Relaxed crystal structures

Sc2Sb (P4/nmm), relaxed in PBE:
{"group": "P4/nmm", "origin": 2, "cell": {"a": 4.228, "c": 7.847}, "sites": [["Sc", "2a", 0.75, 0.25, 0], ["Sc", "2c", 0.25, 0.25, 0.3443], ["Sb", "2c", 0.25, 0.25, 0.7201]]}

BaSc3Sb2 (P4/nmm), relaxed in PBE:
{"group": "P4/nmm", "origin": 2, "cell": {"a": 4.412, "c": 18.663}, "sites": [["Sc", "2c", 0.25, 0.25, 0.0645], ["Sb", "2c", 0.25, 0.25, 0.9064], ["Sc", "4f", 0.75, 0.25, 0.2049], ["Sb", "2c", 0.25, 0.25, 0.3122], ["Ba", "2c", 0.25, 0.25, 0.6128]]}

BaSc6Sb4 (I4/mmm), relaxed in PBE:
{"group": "I4/mmm", "cell": {"a": 4.381, "c": 30.741}, "sites": [["Ba", "2a", 0, 0, 0], ["Sb", "4e", 0, 0, 0.4387], ["Sc", "8g", 0, 0.5, 0.1247], ["Sb", "4e", 0, 0, 0.1933], ["Sc", "4e", 0, 0, 0.289]]}

BaSc4Ru2Sb (Cmcm), relaxed in PBE:
{"group": "Cmcm", "cell": {"a": 4.601, "b": 36.826, "c": 4.6}, "sites": [["Sc", "4c", 0, 0.9631, 0.25], ["Sc", "4c", 0, 0.5364, 0.25], ["Ru", "4c", 0, 0.0766, 0.25], ["Ru", "4c", 0, 0.4222, 0.25], ["Sc", "4c", 0, 0.8801, 0.25], ["Sc", "4c", 0, 0.6199, 0.25], ["Sb", "4c", 0, 0.1784, 0.25], ["Ba", "4c", 0, 0.2911, 0.25]]}

CsSc4Ru2Te (Cmcm), relaxed in PBE:
{"group": "Cmcm", "cell": {"a": 4.565, "b": 45.523, "c": 4.554}, "sites": [["Sc", "4c", 0, 0.9694, 0.25], ["Sc", "4c", 0, 0.5303, 0.25], ["Ru", "4c", 0, 0.0631, 0.25], ["Ru", "4c", 0, 0.4357, 0.25], ["Sc", "4c", 0, 0.9018, 0.25], ["Sc", "4c", 0, 0.5984, 0.25], ["Te", "4c", 0, 0.1448, 0.25], ["Cs", "4c", 0, 0.3122, 0.25]]}

CsSc4Ru2Te2 (P4/mmm), relaxed in PBE:
{"group": "P4/mmm", "cell": {"a": 4.538, "c": 12.025}, "sites": [["Cs", "1a", 0, 0, 0], ["Te", "2h", 0.5, 0.5, 0.1976], ["Sc", "4i", 0, 0.5, 0.3695], ["Ru", "1b", 0, 0, 0.5], ["Ru", "1d", 0.5, 0.5, 0.5]]}

CsSc5AlTe2 (P4/mmm), relaxed in PBE:
{"group": "P4/mmm", "cell": {"a": 4.487, "c": 13.11}, "sites": [["Cs", "1a", 0, 0, 0], ["Te", "2h", 0.5, 0.5, 0.1801], ["Sc", "4i", 0, 0.5, 0.333], ["Sc", "1b", 0, 0, 0.5], ["Al", "1d", 0.5, 0.5, 0.5]]}

CsSc4Ru2Te (P4/nmm), relaxed in PBE:
{"group": "P4/nmm", "origin": 2, "cell": {"a": 6.405, "c": 11.63}, "sites": [["Cs", "2a", 0.75, 0.25, 0], ["Te", "2c", 0.25, 0.25, 0.1774], ["Sc", "8j", 0.0037, 0.0037, 0.367], ["Ru", "2b", 0.75, 0.25, 0.5], ["Ru", "2c", 0.25, 0.25, 0.506]]}

KSc4Ru2Te (Cmcm), relaxed in PBE:
{"group": "Cmcm", "cell": {"a": 4.565, "b": 36.805, "c": 4.563}, "sites": [["Sc", "4c", 0, 0.9625, 0.25], ["Sc", "4c", 0, 0.537, 0.25], ["Ru", "4c", 0, 0.0777, 0.25], ["Ru", "4c", 0, 0.4207, 0.25], ["Sc", "4c", 0, 0.879, 0.25], ["Sc", "4c", 0, 0.6211, 0.25], ["Te", "4c", 0, 0.1811, 0.25], ["K", "4c", 0, 0.2862, 0.25]]}
